Relaxed structures from a DFT study of an adlayer of NH3 on Si-terminated TiSi(210) (axes b < c < a)

They can include metastable forms and reference structures, such as a clean host or a free molecule. Learned potentials proposed many of the starting structures, and made any amorphous part.

A slab (H18N6Si32Ti32), relaxed in rev-vdW-DF2 with the first 36 atoms held:
88
Lattice="10.9641 0 0 -4.5495 8.8918 0 0 0 25" pbc="T T F"
Si -0.157 1.901 6
Si 4.657 3.206 6
Si -2.432 6.347 6
Si 2.382 7.652 6
Ti 2.087 3.151 6.142
Ti 6.984 4.295 6.142
Ti -0.188 7.597 6.142
Ti 4.709 8.741 6.142
Ti 1.447 0.019 6.636
Ti 6.344 1.162 6.636
Ti -0.828 4.465 6.636
Ti 4.069 5.608 6.636
Si 3.774 1.107 6.778
Si 8.588 2.413 6.778
Si 1.499 5.553 6.778
Si 6.313 6.859 6.778
Si 8.401 0.67 8.426
Si 2.251 1.975 8.426
Si 6.126 5.116 8.426
Si -0.024 6.421 8.426
Ti -0.319 1.92 8.568
Ti 4.578 3.064 8.568
Ti -2.594 6.366 8.568
Ti 2.303 7.51 8.568
Ti 7.73 3.234 9.062
Ti 1.663 4.377 9.062
Ti 5.455 7.68 9.062
Ti -0.612 8.823 9.062
Si 6.182 1.181 9.204
Si -0.907 4.322 9.204
Si 3.907 5.627 9.204
Si -3.182 8.768 9.204
Si -0.155 0.744 10.852
Si 3.72 3.885 10.852
Si -2.43 5.19 10.852
Si 1.445 8.331 10.852
Ti 8.236 0.696 11.02
Ti 2.172 1.823 11.025
Ti 5.962 5.141 11.02
Ti -0.103 6.269 11.025
Ti 5.321 2.005 11.503
Ti -0.737 3.137 11.49
Ti 3.046 6.451 11.503
Ti -3.012 7.583 11.49
Si 7.636 3.128 11.638
Si 1.512 4.355 11.637
Si 5.361 7.574 11.638
Si -0.763 8.801 11.636
Ti 3.582 3.924 13.334
Ti 1.308 8.37 13.334
Ti -0.213 0.605 13.439
Si 6.162 3.924 13.443
Ti -2.488 5.051 13.439
Si 3.888 8.37 13.444
Si 1.335 2.7 13.474
Si -0.939 7.146 13.473
Ti 7.852 1.898 13.85
Ti 5.577 6.344 13.85
Ti 2.945 0.8 13.873
Ti 0.67 5.247 13.873
Si 5.218 1.864 14.127
Si -0.903 3.141 14.095
Si 2.943 6.31 14.127
Si -3.178 7.586 14.094
N 10.62 0.548 15.838
N 8.343 4.992 15.838
H 9.697 0.157 16.042
H 7.424 4.591 16.04
N 2.83 1.042 16.169
H -0.286 1.495 16.233
N 7.646 1.669 16.166
H -1.905 4.384 16.25
N 0.549 5.497 16.168
H -2.575 5.941 16.232
N 5.37 6.112 16.165
H -4.184 8.822 16.247
H 7.396 0.68 16.29
H 5.118 5.123 16.287
H 2.199 1.819 16.387
H 6.814 2.201 16.447
H -0.119 6.242 16.385
H 4.541 6.646 16.447
H 3.77 1.304 16.48
H 1.476 5.806 16.475
H 2.526 0.203 16.672
H 0.288 4.645 16.674
H 8.425 1.907 16.789
H 6.15 6.346 16.79

A slab (H18N6Si32Ti32), relaxed in rev-vdW-DF2 with the first 36 atoms held:
88
Lattice="10.9641 0 0 -4.5495 8.8918 0 0 0 25" pbc="T T F"
Si -0.157 1.901 6
Si 4.657 3.206 6
Si -2.432 6.347 6
Si 2.382 7.652 6
Ti 2.087 3.151 6.142
Ti 6.984 4.295 6.142
Ti -0.188 7.597 6.142
Ti 4.709 8.741 6.142
Ti 1.447 0.019 6.636
Ti 6.344 1.162 6.636
Ti -0.828 4.465 6.636
Ti 4.069 5.608 6.636
Si 3.774 1.107 6.778
Si 8.588 2.413 6.778
Si 1.499 5.553 6.778
Si 6.313 6.859 6.778
Si 8.401 0.67 8.426
Si 2.251 1.975 8.426
Si 6.126 5.116 8.426
Si -0.024 6.421 8.426
Ti -0.319 1.92 8.568
Ti 4.578 3.064 8.568
Ti -2.594 6.366 8.568
Ti 2.303 7.51 8.568
Ti 7.73 3.234 9.062
Ti 1.663 4.377 9.062
Ti 5.455 7.68 9.062
Ti -0.612 8.823 9.062
Si 6.182 1.181 9.204
Si -0.907 4.322 9.204
Si 3.907 5.627 9.204
Si -3.182 8.768 9.204
Si -0.155 0.744 10.852
Si 3.72 3.885 10.852
Si -2.43 5.19 10.852
Si 1.445 8.331 10.852
Ti 8.235 0.698 11.004
Ti 2.173 1.836 11.023
Ti 5.965 5.124 11.032
Ti -0.104 6.279 11.023
Ti 5.334 2.003 11.514
Ti -0.726 3.143 11.509
Ti 3.046 6.464 11.5
Ti -3.017 7.584 11.505
Si 1.524 4.375 11.648
Si 5.364 7.562 11.628
Si -0.767 8.815 11.627
Si 7.657 3.101 11.711
Ti -0.186 0.621 13.334
Ti -2.478 5.088 13.324
Ti 1.302 8.391 13.316
Si 3.907 8.426 13.372
Si 1.323 2.713 13.459
Ti 3.571 3.961 13.474
Si 6.163 3.95 13.451
Si -0.956 7.171 13.451
Ti 2.943 0.808 13.861
Ti 0.653 5.292 13.867
Ti 5.58 6.372 13.869
Si 2.927 6.417 14.132
Si -3.192 7.599 14.141
Si 5.237 1.849 14.159
Ti 7.843 1.923 14.162
Si -0.891 3.164 14.161
H 7.472 4.255 15.791
N 3.384 3.872 15.861
H 3.294 8.521 15.879
H 2.526 3.336 16.024
N 8.028 0.614 16.127
N 0.33 5.564 16.134
N 2.813 0.698 16.171
N 7.625 3.305 16.163
H -0.65 5.867 16.178
N 5.578 6.333 16.201
H 4.175 3.367 16.281
H 3.274 4.8 16.284
H -1.645 8.588 16.366
H 8.992 0.689 16.469
H 1.88 0.978 16.492
H 0.931 6.304 16.509
H 6.432 6.813 16.502
H 5.576 5.396 16.613
H 4.761 6.834 16.563
H 3.534 1.201 16.698
H 6.813 3.059 16.745
H 8.472 3.329 16.742
H 0.419 4.718 16.705
H 7.381 0.871 16.878

A slab (H21N7Si32Ti32), relaxed in rev-vdW-DF2 with the first 36 atoms held:
92
Lattice="10.9641 0 0 -4.5495 8.8918 0 0 0 25" pbc="T T F"
Si -0.157 1.901 6
Si 4.657 3.206 6
Si -2.432 6.347 6
Si 2.382 7.652 6
Ti 2.087 3.151 6.142
Ti 6.984 4.295 6.142
Ti -0.188 7.597 6.142
Ti 4.709 8.741 6.142
Ti 1.447 0.019 6.636
Ti 6.344 1.162 6.636
Ti -0.828 4.465 6.636
Ti 4.069 5.608 6.636
Si 3.774 1.107 6.778
Si 8.588 2.413 6.778
Si 1.499 5.553 6.778
Si 6.313 6.859 6.778
Si 8.401 0.67 8.426
Si 2.251 1.975 8.426
Si 6.126 5.116 8.426
Si -0.024 6.421 8.426
Ti -0.319 1.92 8.568
Ti 4.578 3.064 8.568
Ti -2.594 6.366 8.568
Ti 2.303 7.51 8.568
Ti 7.73 3.234 9.062
Ti 1.663 4.377 9.062
Ti 5.455 7.68 9.062
Ti -0.612 8.823 9.062
Si 6.182 1.181 9.204
Si -0.907 4.322 9.204
Si 3.907 5.627 9.204
Si -3.182 8.768 9.204
Si -0.155 0.744 10.852
Si 3.72 3.885 10.852
Si -2.43 5.19 10.852
Si 1.445 8.331 10.852
Ti 8.232 0.696 11.023
Ti 2.174 1.82 11.019
Ti 5.96 5.147 11.014
Ti -0.099 6.268 11.018
Ti 5.317 2.01 11.498
Ti -0.743 3.134 11.48
Ti 3.048 6.446 11.494
Ti -3.01 7.587 11.491
Si 7.632 3.129 11.631
Si 1.508 4.353 11.622
Si 5.355 7.576 11.637
Si -0.753 8.803 11.64
Ti 3.576 3.915 13.314
Ti -0.227 0.598 13.435
Si 1.318 2.694 13.438
Si 6.162 3.939 13.424
Ti -2.491 5.045 13.439
Si -0.959 7.129 13.442
Ti 1.282 8.377 13.466
Si 3.871 8.363 13.45
Ti 7.833 1.901 13.835
Ti 0.665 5.221 13.847
Ti 5.578 6.347 13.847
Ti 2.921 0.809 13.854
Si 5.186 1.92 14.118
Si -0.918 3.122 14.075
Si 2.956 6.268 14.097
Si -3.182 7.597 14.096
N 10.553 0.484 15.847
N -2.547 5.059 15.837
H 0.192 7.703 15.943
N 1.067 8.232 15.863
H 9.64 0.035 15.971
N 2.72 1.16 16.141
H 7.523 4.669 16.143
H 1.863 1.715 16.232
N 7.716 1.855 16.165
H -1.791 4.487 16.227
N 0.772 5.044 16.198
H 5.204 5.035 16.239
H -2.477 6.03 16.17
N 5.4 6.041 16.158
H 5.495 0.239 16.342
H -0.431 1.407 16.299
H 1.826 7.689 16.293
H -4.247 8.773 16.272
H 6.819 2.31 16.383
H 0.501 4.069 16.374
H 1.769 5.155 16.42
H 7.655 0.896 16.521
H 3.502 1.746 16.45
H 4.545 6.516 16.466
H 2.64 0.335 16.744
H 8.474 2.33 16.668
H 0.232 5.64 16.835
H 6.17 6.293 16.788

A slab (H21N7Si32Ti32), relaxed in rev-vdW-DF2 with the first 36 atoms held:
92
Lattice="10.9641 0 0 -4.5495 8.8918 0 0 0 25" pbc="T T F"
Si -0.157 1.901 6
Si 4.657 3.206 6
Si -2.432 6.347 6
Si 2.382 7.652 6
Ti 2.087 3.151 6.142
Ti 6.984 4.295 6.142
Ti -0.188 7.597 6.142
Ti 4.709 8.741 6.142
Ti 1.447 0.019 6.636
Ti 6.344 1.162 6.636
Ti -0.828 4.465 6.636
Ti 4.069 5.608 6.636
Si 3.774 1.107 6.778
Si 8.588 2.413 6.778
Si 1.499 5.553 6.778
Si 6.313 6.859 6.778
Si 8.401 0.67 8.426
Si 2.251 1.975 8.426
Si 6.126 5.116 8.426
Si -0.024 6.421 8.426
Ti -0.319 1.92 8.568
Ti 4.578 3.064 8.568
Ti -2.594 6.366 8.568
Ti 2.303 7.51 8.568
Ti 7.73 3.234 9.062
Ti 1.663 4.377 9.062
Ti 5.455 7.68 9.062
Ti -0.612 8.823 9.062
Si 6.182 1.181 9.204
Si -0.907 4.322 9.204
Si 3.907 5.627 9.204
Si -3.182 8.768 9.204
Si -0.155 0.744 10.852
Si 3.72 3.885 10.852
Si -2.43 5.19 10.852
Si 1.445 8.331 10.852
Ti 8.23 0.7 11.02
Ti 2.181 1.815 11.023
Ti 5.952 5.151 11.001
Ti -0.097 6.261 11.024
Ti 5.313 2.002 11.486
Ti -0.743 3.138 11.475
Ti 3.043 6.443 11.479
Ti -3.015 7.584 11.492
Si 7.619 3.142 11.586
Si 1.518 4.341 11.633
Si 5.351 7.574 11.626
Si -0.752 8.792 11.64
Ti -0.236 0.579 13.444
Si 1.29 2.669 13.444
Ti 3.554 3.889 13.435
Si 6.138 3.924 13.394
Ti -2.515 5.037 13.435
Si 3.877 8.349 13.442
Ti 1.288 8.353 13.449
Si -0.972 7.128 13.455
Ti 7.826 1.884 13.678
Ti 2.938 0.791 13.847
Ti 0.634 5.222 13.835
Ti 5.556 6.338 13.826
Si 5.254 1.867 14.114
Si -0.959 3.112 14.069
Si 2.928 6.28 14.062
Si -3.201 7.572 14.103
N 3.41 3.792 15.834
N 8.2 4.812 15.846
N 10.488 0.609 15.854
H 7.291 4.34 15.904
N 1.387 8.351 15.881
H 9.511 0.364 16.049
H 2.564 3.238 15.993
N 0.417 5.305 16.139
H 2.191 7.766 16.145
H 6.098 0.424 16.195
N 2.87 0.705 16.178
H -0.34 1.567 16.202
H 4.215 3.3 16.244
N 5.472 6.269 16.155
H -2.082 4.176 16.275
H 3.28 4.714 16.265
H -0.427 5.869 16.289
H -1.806 8.588 16.336
H -2.804 5.701 16.361
H 4.599 6.75 16.401
H 0.552 7.988 16.352
H -4.409 8.848 16.354
H 0.226 4.365 16.502
H 5.409 5.319 16.537
H 2.064 1.167 16.61
H 6.258 6.738 16.62
H 3.717 1.028 16.659
H 1.188 5.722 16.669

A slab (H24N8Si32Ti32), relaxed in rev-vdW-DF2 with the first 36 atoms held:
96
Lattice="10.9641 0 0 -4.5495 8.8918 0 0 0 25" pbc="T T F"
Si -0.157 1.901 6
Si 4.657 3.206 6
Si -2.432 6.347 6
Si 2.382 7.652 6
Ti 2.087 3.151 6.142
Ti 6.984 4.295 6.142
Ti -0.188 7.597 6.142
Ti 4.709 8.741 6.142
Ti 1.447 0.019 6.636
Ti 6.344 1.162 6.636
Ti -0.828 4.465 6.636
Ti 4.069 5.608 6.636
Si 3.774 1.107 6.778
Si 8.588 2.413 6.778
Si 1.499 5.553 6.778
Si 6.313 6.859 6.778
Si 8.401 0.67 8.426
Si 2.251 1.975 8.426
Si 6.126 5.116 8.426
Si -0.024 6.421 8.426
Ti -0.319 1.92 8.568
Ti 4.578 3.064 8.568
Ti -2.594 6.366 8.568
Ti 2.303 7.51 8.568
Ti 7.73 3.234 9.062
Ti 1.663 4.377 9.062
Ti 5.455 7.68 9.062
Ti -0.612 8.823 9.062
Si 6.182 1.181 9.204
Si -0.907 4.322 9.204
Si 3.907 5.627 9.204
Si -3.182 8.768 9.204
Si -0.155 0.744 10.852
Si 3.72 3.885 10.852
Si -2.43 5.19 10.852
Si 1.445 8.331 10.852
Ti 8.231 0.701 11.016
Ti 2.177 1.82 11.016
Ti 5.956 5.147 11.016
Ti -0.098 6.266 11.016
Ti 5.32 2.007 11.484
Ti -0.74 3.138 11.482
Ti 3.046 6.453 11.484
Ti -3.015 7.584 11.482
Si 7.627 3.132 11.629
Si 1.519 4.354 11.628
Si 5.352 7.578 11.629
Si -0.756 8.799 11.628
Ti -0.23 0.598 13.431
Si 1.303 2.685 13.432
Ti 3.556 3.917 13.433
Si 6.147 3.931 13.431
Ti -2.504 5.044 13.431
Si -0.972 7.131 13.432
Ti 1.281 8.363 13.433
Si 3.872 8.377 13.43
Ti 2.921 0.793 13.832
Ti 7.835 1.905 13.832
Ti 0.647 5.239 13.832
Ti 5.56 6.351 13.832
Si 5.207 1.868 14.076
Si -0.923 3.138 14.075
Si 2.932 6.314 14.076
Si -3.198 7.584 14.075
N 10.582 0.56 15.821
N 3.437 3.817 15.823
N 8.307 5.007 15.821
N 1.162 8.263 15.823
H 9.649 0.188 16.015
H 2.59 3.275 16.017
H 7.373 4.636 16.014
H 0.316 7.721 16.016
N 2.815 0.774 16.178
H -0.324 1.515 16.203
N 7.753 1.836 16.178
H 4.246 3.306 16.204
N 0.54 5.219 16.178
H -2.598 5.962 16.202
N 5.479 6.282 16.178
H 1.972 7.753 16.204
H 5.616 0.292 16.265
H -1.965 4.392 16.264
H 3.342 4.737 16.266
H -4.238 8.837 16.263
H 6.865 2.306 16.4
H 0.403 4.225 16.406
H 4.59 6.751 16.4
H -1.871 8.672 16.407
H 7.684 0.889 16.566
H 2.003 1.271 16.559
H 5.409 5.335 16.566
H -0.272 5.716 16.56
H 3.647 1.122 16.669
H 8.52 2.312 16.667
H 1.371 5.567 16.67
H 6.245 6.758 16.668
